Relaxed point defects in Na5BaI7 (Cmcm)

Each is one defect in a periodic cell, named by the atoms that it adds and removes. Nearby atoms may have rearranged, and its site needn't be the most stable one. Unless it was free, the lattice is the bulk crystal's, which may come from another functional.

Na in place of one Ba atom (Ba5I42Na31, charge -1), relaxed in r2SCAN+rVV10:
78
Lattice="-6.9169 -7.4463 0 6.9169 -7.4463 0 0 0 26.7638" pbc="T T T"
Na -2.316 -7.441 0.035
Na 2.312 -7.439 0.031
I -4.596 -5.403 0.914
I -0.004 -5.435 0.902
I 4.596 -5.405 0.915
Na -0.001 -10.787 1.884
Na -2.284 -3.316 1.926
Na 2.284 -3.321 1.926
I 0 -1.316 2.777
I -2.292 -8.839 2.926
I 2.291 -8.835 2.917
Na 0 -6.795 3.842
Na -4.591 -6.839 3.856
Na 4.592 -6.841 3.861
I 0 -12.174 4.631
I -2.26 -4.749 4.637
I 2.263 -4.749 4.639
Ba -2.399 -10.524 6.69
Ba 2.408 -10.53 6.694
I -4.788 -8.109 6.685
I 4.788 -8.114 6.683
I 0.005 -8.045 6.688
Na 0.002 -3.069 6.685
I -0.001 -12.171 8.736
I -2.264 -4.75 8.736
I 2.265 -4.746 8.733
Na -4.596 -6.837 9.511
Na 0.001 -6.791 9.534
Na 4.599 -6.837 9.506
I -2.294 -8.835 10.45
I 2.295 -8.834 10.451
I 0 -1.313 10.598
Na -2.283 -3.319 11.449
Na 2.282 -3.317 11.448
Na -0.001 -10.784 11.483
I -4.599 -5.406 12.46
I 0 -5.43 12.471
I 4.598 -5.406 12.458
Na -2.312 -7.439 13.341
Na 2.313 -7.439 13.342
Na -0.001 -14.849 13.412
I 0 -9.452 14.349
I -4.601 -9.451 14.359
I 4.601 -9.451 14.36
Na -2.311 -11.54 15.257
Na 2.309 -11.54 15.26
Na 0 -4.09 15.257
I 0 -13.468 16.423
I -2.305 -6.027 16.416
I 2.305 -6.027 16.415
Na -4.608 -8.062 17.154
Na 0 -8.06 17.152
Na 4.608 -8.061 17.154
I -2.3 -10.161 18.038
I 2.299 -10.161 18.04
I -0.001 -2.712 18.038
Ba -0.003 -11.88 20.071
I -4.612 -6.985 20.071
I -0.001 -6.983 20.071
I 4.613 -6.984 20.072
Ba -2.307 -4.432 20.071
Ba 2.309 -4.43 20.071
I -2.302 -10.162 22.097
I 2.301 -10.162 22.098
I -0.001 -2.714 22.1
Na -4.609 -8.06 22.99
Na -0.001 -8.06 22.993
Na 4.608 -8.06 22.99
I 0 -13.468 23.721
I -2.305 -6.025 23.73
I 2.304 -6.026 23.73
Na -2.308 -11.539 24.882
Na 2.308 -11.538 24.882
Na -0.001 -4.09 24.884
I -4.602 -9.453 25.781
I 4.601 -9.453 25.78
I -0.002 -9.449 25.793
Na 0 -14.848 26.732

Ba in place of one I atom (Ba7I41Na30, charge +1, atomic moments summing to 0.6 μB), relaxed in r2SCAN+rVV10:
78
Lattice="-6.9169 -7.4463 0 6.9169 -7.4463 0 0 0 26.7638" pbc="T T T"
I 0.001 -5.357 0.71
I -4.562 -5.475 0.948
I 4.56 -5.477 0.944
Na 2.286 -3.368 1.847
Na -0.002 -10.924 1.885
Na -2.287 -3.371 1.86
I -0.003 -1.441 3.048
I -2.28 -9.033 3.114
I 2.277 -9.037 3.128
Na -0.002 -6.981 3.144
Na -4.533 -6.912 3.709
Na 4.533 -6.911 3.709
I -0.004 -12.424 4.615
I -2.093 -4.809 4.666
I 2.133 -4.777 4.659
Ba -2.281 -10.777 6.689
Ba 2.3 -10.823 6.687
I -4.223 -7.858 6.689
I 4.207 -7.879 6.688
Ba 0.061 -6.923 6.69
Ba 0.001 -2.654 6.688
I -2.094 -4.809 8.711
I 2.134 -4.779 8.719
I -0.002 -12.424 8.763
Na -4.534 -6.913 9.67
Na 4.537 -6.911 9.668
Na -0.003 -6.983 10.236
I -2.28 -9.034 10.26
I 2.28 -9.037 10.251
I -0.002 -1.442 10.323
Na 0 -10.921 11.489
Na -2.286 -3.371 11.517
Na 2.287 -3.367 11.524
I -4.561 -5.477 12.429
I 4.563 -5.477 12.43
I 0.003 -5.357 12.667
Na 0 -14.89 13.423
Na -2.329 -7.407 13.585
Na 2.329 -7.409 13.579
I 0 -9.443 14.247
I -4.604 -9.444 14.318
I 4.604 -9.444 14.315
Na -2.305 -11.539 15.26
Na 2.305 -11.539 15.26
Na 0 -4.022 15.415
I 0 -13.456 16.319
I -2.309 -5.982 16.432
I 2.308 -5.982 16.43
Na -4.614 -8.018 17.178
Na -0.001 -8.034 17.163
Na 4.613 -8.018 17.177
I -2.305 -10.107 18.001
I 2.303 -10.106 18.001
I -0.002 -2.609 18.066
Ba -0.001 -11.791 20.065
I -4.636 -6.902 20.071
I -0.005 -6.922 20.068
I 4.634 -6.903 20.071
Ba -2.318 -4.38 20.067
Ba 2.314 -4.381 20.066
I -2.306 -10.109 22.131
I 2.3 -10.109 22.133
I -0.003 -2.611 22.071
Na -4.614 -8.019 22.962
Na -0.003 -8.032 22.973
Na 4.612 -8.019 22.964
I -2.309 -5.982 23.711
I 2.306 -5.983 23.709
I -0.002 -13.457 23.821
Na -0.002 -4.02 24.727
Na -2.306 -11.536 24.872
Na 2.301 -11.536 24.873
I -4.604 -9.443 25.821
I 4.602 -9.445 25.825
I -0.002 -9.443 25.89
Na -2.33 -7.408 26.561
Na 2.329 -7.408 26.556
Na -0.001 -14.889 26.717

Ba in place of one I atom (Ba7I41Na30, charge +3), relaxed in r2SCAN+rVV10:
78
Lattice="-6.9169 -7.4463 0 6.9169 -7.4463 0 0 0 26.7638" pbc="T T T"
Na -2.314 -7.588 0.123
Na 2.306 -7.588 0.125
Na -0.003 -0.089 0.188
I -0.002 -5.584 0.807
I -4.588 -5.541 0.825
I 4.585 -5.543 0.824
Na 0 -10.962 1.771
Na -2.287 -3.513 1.826
Na 2.286 -3.515 1.827
I -2.288 -9.076 2.932
I 2.291 -9.073 2.933
I 0.002 -1.603 2.964
Na -4.577 -7.035 3.71
Na 0.001 -7.043 3.75
Na 4.586 -7.032 3.707
I 0.006 -12.462 4.485
I -2.272 -4.986 4.503
I 2.282 -4.99 4.505
Ba -2.297 -10.655 6.379
Ba 2.313 -10.655 6.381
Ba 0.006 -3.136 6.415
I -4.555 -8.088 6.639
I 4.572 -8.085 6.636
I 0.011 -8.125 6.71
I -2.288 -4.761 8.602
I 2.308 -4.773 8.594
I 0.01 -12.132 8.691
Na -4.576 -6.783 9.393
Na 4.594 -6.791 9.399
Na 0.005 -6.821 9.509
I 0.012 -1.356 10.271
I -2.35 -8.634 10.722
I 2.367 -8.635 10.719
Na -2.298 -3.254 11.186
Na 2.325 -3.258 11.171
Na 0.008 -10.61 11.339
I -4.597 -5.23 12.472
I 4.633 -5.224 12.492
I 0.018 -5.023 12.571
Na 0.018 -14.733 12.796
Na -2.195 -7.116 13.401
Na 2.232 -7.117 13.398
I 0.013 -9.394 14.361
Na -2.738 -10.993 14.914
Na 2.744 -11.028 14.909
I -4.828 -8.708 14.926
I 4.814 -8.73 14.885
Na 0.014 -3.801 15.37
I -2.184 -5.862 16.421
I 2.23 -5.865 16.453
Na 0.02 -7.998 17.01
Ba -0.036 -14.133 17.114
Na 3.429 -8.37 17.747
Na -3.393 -8.305 17.744
I -1.935 -10.876 17.918
I 1.934 -10.924 17.912
I -0.059 -2.644 18.191
I -0.001 -7.222 19.949
I -4.866 -6.982 19.974
I 4.828 -6.942 19.983
Ba 2.249 -4.54 20.224
Ba -2.271 -4.58 20.253
Ba -0.007 -11.649 20.817
I -2.538 -9.92 22.072
I 2.529 -9.922 22.072
I -0.018 -2.703 22.146
Na -4.762 -8.018 23.139
Na 4.739 -7.996 23.141
Na -0.002 -7.918 23.091
I 2.362 -5.972 23.539
I -2.377 -5.981 23.56
I -0.002 -13.356 23.79
Na -2.395 -11.463 24.902
Na 2.391 -11.464 24.904
Na -0.001 -4.106 24.899
I -0.003 -9.485 25.709
I -4.653 -9.477 25.822
I 4.645 -9.476 25.821

Ba in place of one I atom (Ba7I41Na30, charge -1), relaxed in r2SCAN+rVV10:
78
Lattice="-6.9169 -7.4463 0 6.9169 -7.4463 0 0 0 26.7638" pbc="T T T"
Na 6.915 -7.445 -0.001
I 0 -5.414 0.715
I -4.578 -5.46 0.893
I 4.578 -5.459 0.89
Na -2.236 -3.385 1.842
Na 2.233 -3.383 1.831
Na -0.004 -10.869 1.872
I -2.379 -8.934 2.784
I 2.374 -8.934 2.787
I -0.004 -1.381 2.95
Na -0.008 -7.026 3.235
Na -4.523 -6.836 3.765
Na 4.522 -6.832 3.766
I -0.005 -12.353 4.573
I -2.134 -4.742 4.619
I 2.178 -4.706 4.614
Ba 2.247 -10.683 6.691
Ba -2.229 -10.618 6.687
I -4.289 -7.804 6.692
I 4.241 -7.828 6.691
Ba 0.071 -6.787 6.691
Ba -0.003 -2.692 6.69
I -0.007 -12.357 8.804
I -2.132 -4.743 8.757
I 2.176 -4.706 8.765
Na -4.525 -6.834 9.616
Na 4.52 -6.834 9.614
Na -0.002 -7.027 10.148
I -0.005 -1.383 10.428
I -2.38 -8.929 10.594
I 2.377 -8.938 10.589
Na -0.007 -10.863 11.495
Na -2.233 -3.388 11.536
Na 2.234 -3.381 11.546
I -4.581 -5.46 12.478
I 4.579 -5.462 12.481
I 0.002 -5.412 12.665
Na 6.916 -7.445 13.377
Na -2.345 -7.486 13.491
Na 2.345 -7.486 13.49
I -0.001 -9.476 14.344
I -4.646 -9.468 14.387
I 4.647 -9.47 14.383
Na -2.313 -11.544 15.267
Na 2.315 -11.544 15.266
Na 0 -4.073 15.409
I 0.001 -13.476 16.357
I -2.311 -6.033 16.429
I 2.313 -6.032 16.43
Na -4.624 -8.057 17.201
Na 0.003 -8.084 17.181
Na 4.627 -8.057 17.197
I -2.31 -10.14 18.019
I 2.312 -10.14 18.018
I 0.002 -2.663 18.072
Ba 0 -11.837 20.07
I -4.629 -6.957 20.071
I 0 -6.978 20.064
I 4.631 -6.959 20.069
Ba -2.309 -4.424 20.069
Ba 2.311 -4.427 20.069
I -2.309 -10.138 22.118
I 2.31 -10.136 22.116
I 0.002 -2.663 22.067
Na -4.621 -8.06 22.941
Na 0 -8.073 22.948
Na 4.622 -8.06 22.942
I -2.311 -6.036 23.712
I 2.31 -6.036 23.712
I 0 -13.483 23.786
Na -0.001 -4.075 24.732
Na 2.315 -11.548 24.85
Na -2.317 -11.548 24.852
I -4.647 -9.469 25.755
I -0.001 -9.478 25.788
I 4.645 -9.473 25.757
Na -2.344 -7.487 26.652
Na 2.344 -7.488 26.653

Ba in place of one I atom (Ba7I41Na30, charge -3), relaxed in r2SCAN+rVV10:
78
Lattice="-6.9169 -7.4463 0 6.9169 -7.4463 0 0 0 26.7638" pbc="T T T"
Na 2.345 -7.405 0.001
Na 0.012 -14.795 0.073
Na -2.271 -7.441 0.078
I 0.047 -5.374 0.947
I 4.618 -5.341 0.961
I -4.575 -5.394 1.051
Na 0.026 -10.736 1.938
Na -2.235 -3.269 1.924
Na 2.323 -3.266 1.911
I -2.256 -8.794 2.949
I 2.339 -8.78 2.908
I 0.038 -1.331 2.973
Na -4.56 -6.79 3.837
Na 4.634 -6.756 3.782
Na 0.049 -6.75 3.792
I 0.044 -12.178 4.617
I -2.265 -4.717 4.598
I 2.358 -4.698 4.604
I -4.552 -7.997 6.615
I 0.057 -7.957 6.607
I 4.639 -7.97 6.582
Ba -2.215 -10.537 6.786
Ba 2.333 -10.546 6.779
Ba 0.029 -3.087 6.766
I -2.252 -4.978 8.637
I 0.053 -12.387 8.707
I 2.358 -4.929 8.666
Na -4.58 -7.027 9.507
Na 4.677 -7.009 9.488
Na 0.067 -6.949 9.542
I 2.34 -9.03 10.247
I 0.035 -1.641 10.156
I -2.212 -9.017 10.267
Na -2.248 -3.534 11.303
Na 2.362 -3.445 11.356
Na 0.065 -10.984 11.461
I -4.512 -5.589 12.209
I 4.609 -5.568 12.214
I 0.091 -5.501 12.359
Na 2.418 -7.492 13.272
Na -2.267 -7.378 13.403
I 4.552 -9.681 14.049
I -4.478 -9.53 14.129
I 0.052 -9.343 14.14
Na -0.155 -14.651 14.305
Na -2.125 -11.562 14.981
Na 1.889 -12.027 15.125
Na 0.15 -3.985 15.186
I -2.094 -5.865 16.338
I 2.368 -6.024 16.379
Na 4.207 -8.574 16.836
Na -4.461 -7.862 16.972
Na 0.015 -8.015 17.142
I 1.967 -10.476 17.82
I -2.331 -10.072 17.865
I 0.1 -2.388 17.874
Ba -0.663 -13.367 18.056
I 4.081 -7.724 19.909
Ba 2.353 -4.593 19.917
Ba -2.226 -4.08 19.864
I -4.848 -6.443 20.128
I -0.174 -7.039 20.182
Ba -0.035 -10.692 20.556
I 0.075 -2.648 22.091
I -2.771 -9.931 22.264
I 2.677 -10.199 22.462
Na 4.758 -7.949 22.916
Na -4.77 -7.776 22.931
Na 0.025 -7.993 23.11
I 2.341 -6.04 23.878
I -0.068 -13.311 23.955
I -2.273 -6.072 24.047
Na 0.013 -4.025 24.831
Na -2.389 -11.415 24.894
Na 2.376 -11.559 25.065
I -4.66 -9.361 25.903
I 0.027 -9.446 25.896
I 4.704 -9.375 25.923

Ba in place of one I atom (Ba7I41Na30, charge +2, atomic moments summing to 0.3 μB), loosely relaxed in r2SCAN+rVV10:
78
Lattice="-6.9169 -7.4463 0 6.9169 -7.4463 0 0 0 26.7638" pbc="T T T"
I 0.005 -5.264 0.65
I -4.542 -5.484 0.99
I 4.544 -5.488 0.978
Na -0.004 -11.001 1.919
Na -2.33 -3.385 1.868
Na 2.325 -3.368 1.852
Na -0.041 -7.076 2.88
I -0.015 -1.576 3.116
I -2.197 -9.141 3.372
I 2.149 -9.118 3.43
Na -4.545 -7.038 3.698
Na 4.537 -7.027 3.696
I -0.003 -12.578 4.63
I 2.109 -4.955 4.643
I -2.034 -5.016 4.659
Ba 2.315 -11.021 6.689
Ba -2.279 -10.932 6.689
I -4.261 -7.988 6.688
I 4.231 -8.016 6.687
Ba 0.161 -7.134 6.684
Ba 0.007 -2.75 6.688
I -0.003 -12.578 8.749
I -2.033 -5.022 8.713
I 2.108 -4.958 8.73
Na -4.546 -7.039 9.678
Na 4.538 -7.028 9.68
I 2.154 -9.123 9.95
I -2.2 -9.142 10.009
I -0.015 -1.577 10.261
Na -0.037 -7.081 10.481
Na -0.005 -11.001 11.46
Na -2.327 -3.386 11.508
Na 2.323 -3.372 11.521
I -4.542 -5.484 12.383
I 4.544 -5.491 12.397
I 0.008 -5.27 12.719
Na -0.001 -14.856 13.457
Na -2.322 -7.282 13.771
Na 2.323 -7.283 13.775
I 0.001 -9.372 14.145
I -4.578 -9.382 14.277
I 4.576 -9.39 14.265
Na -2.296 -11.468 15.259
Na 2.298 -11.467 15.257
Na -0.001 -3.939 15.467
I 0.001 -13.39 16.269
I -2.308 -5.88 16.499
I 2.308 -5.882 16.502
Na 0 -7.979 17.202
Na -4.625 -7.943 17.203
Na 4.626 -7.946 17.199
I -2.303 -10.027 17.987
I 2.304 -10.027 17.986
I 0 -2.515 18.077
Ba 0.001 -11.676 20.07
I -4.657 -6.803 20.069
I 0 -6.849 20.072
I 4.658 -6.805 20.07
Ba -2.319 -4.304 20.07
Ba 2.319 -4.304 20.07
I -0.001 -2.514 22.063
I -2.303 -10.026 22.152
I 2.304 -10.027 22.154
Na 0 -7.977 22.944
Na -4.627 -7.941 22.935
Na 4.624 -7.945 22.939
I -2.31 -5.878 23.636
I 2.309 -5.878 23.636
I -0.001 -13.392 23.871
Na -0.001 -3.934 24.674
Na -2.293 -11.469 24.879
Na 2.293 -11.47 24.881
I -4.578 -9.382 25.864
I 4.572 -9.388 25.875
I 0.001 -9.369 25.997
Na -2.326 -7.281 26.361
Na 2.324 -7.28 26.363
Na -0.003 -14.857 26.686

Ba in place of one Na atom (Ba7I42Na29, charge +1), relaxed in r2SCAN+rVV10:
78
Lattice="-6.9169 -7.4463 0 6.9169 -7.4463 0 0 0 26.7638" pbc="T T T"
Ba -0.001 -0.005 -0.001
I -4.507 -5.309 1.016
I -0.001 -5.344 0.967
I 4.505 -5.308 1.015
Na 0.001 -10.618 1.984
Na -2.285 -3.278 1.997
Na 2.282 -3.276 1.997
I -2.339 -8.739 2.932
I 2.338 -8.737 2.927
I -0.002 -1.353 3.14
Na -0.001 -6.754 3.827
Na -4.552 -6.718 3.933
Na 4.549 -6.716 3.933
I -0.002 -12.1 4.681
I -2.287 -4.652 4.739
I 2.283 -4.651 4.74
I -4.607 -7.946 6.734
I -0.003 -7.949 6.678
I 4.605 -7.947 6.734
Ba -2.311 -10.49 6.873
Ba 2.306 -10.488 6.873
Ba -0.001 -3.045 6.925
I -0.001 -12.273 8.794
I -2.323 -4.837 8.814
I 2.319 -4.837 8.816
Na -0.002 -6.904 9.621
Na -4.62 -6.907 9.669
Na 4.615 -6.908 9.67
I -2.304 -8.93 10.381
I 2.3 -8.931 10.382
I -0.001 -1.49 10.39
Na -0.001 -10.835 11.534
Na -2.308 -3.39 11.536
Na 2.307 -3.39 11.536
I -4.613 -5.467 12.462
I -0.001 -5.466 12.45
I 4.613 -5.466 12.463
Na -2.303 -7.446 13.382
Na 2.303 -7.446 13.382
Na 0 0 13.382
I -4.613 -9.428 14.301
I 0 -9.428 14.314
I 4.612 -9.427 14.302
Na -2.308 -11.504 15.227
Na 2.307 -11.504 15.226
Na 0 -4.057 15.229
I 0.001 -13.403 16.372
I -2.303 -5.964 16.382
I 2.302 -5.964 16.382
Na -4.619 -7.988 17.094
Na -0.001 -7.99 17.139
Na 4.619 -7.987 17.093
I -2.322 -10.056 17.949
I 2.321 -10.057 17.948
I -0.001 -2.621 17.969
Ba -0.003 -11.847 19.838
Ba -2.306 -4.405 19.889
Ba 2.308 -4.407 19.89
I -4.607 -6.949 20.029
I 4.608 -6.949 20.028
I -0.002 -6.946 20.083
I -2.285 -10.242 22.023
I 2.283 -10.243 22.023
I -0.002 -2.795 22.081
Na -4.554 -8.177 22.827
Na 4.549 -8.179 22.828
Na -0.001 -8.138 22.936
I -0.001 -13.541 23.62
I -2.341 -6.154 23.829
I 2.337 -6.153 23.828
Na -2.283 -11.616 24.767
Na 2.283 -11.617 24.767
Na -0.002 -4.272 24.78
I -4.506 -9.584 25.747
I 4.503 -9.585 25.746
I 0 -9.549 25.793
Na -2.21 -7.447 26.761
Na 2.207 -7.443 26.755
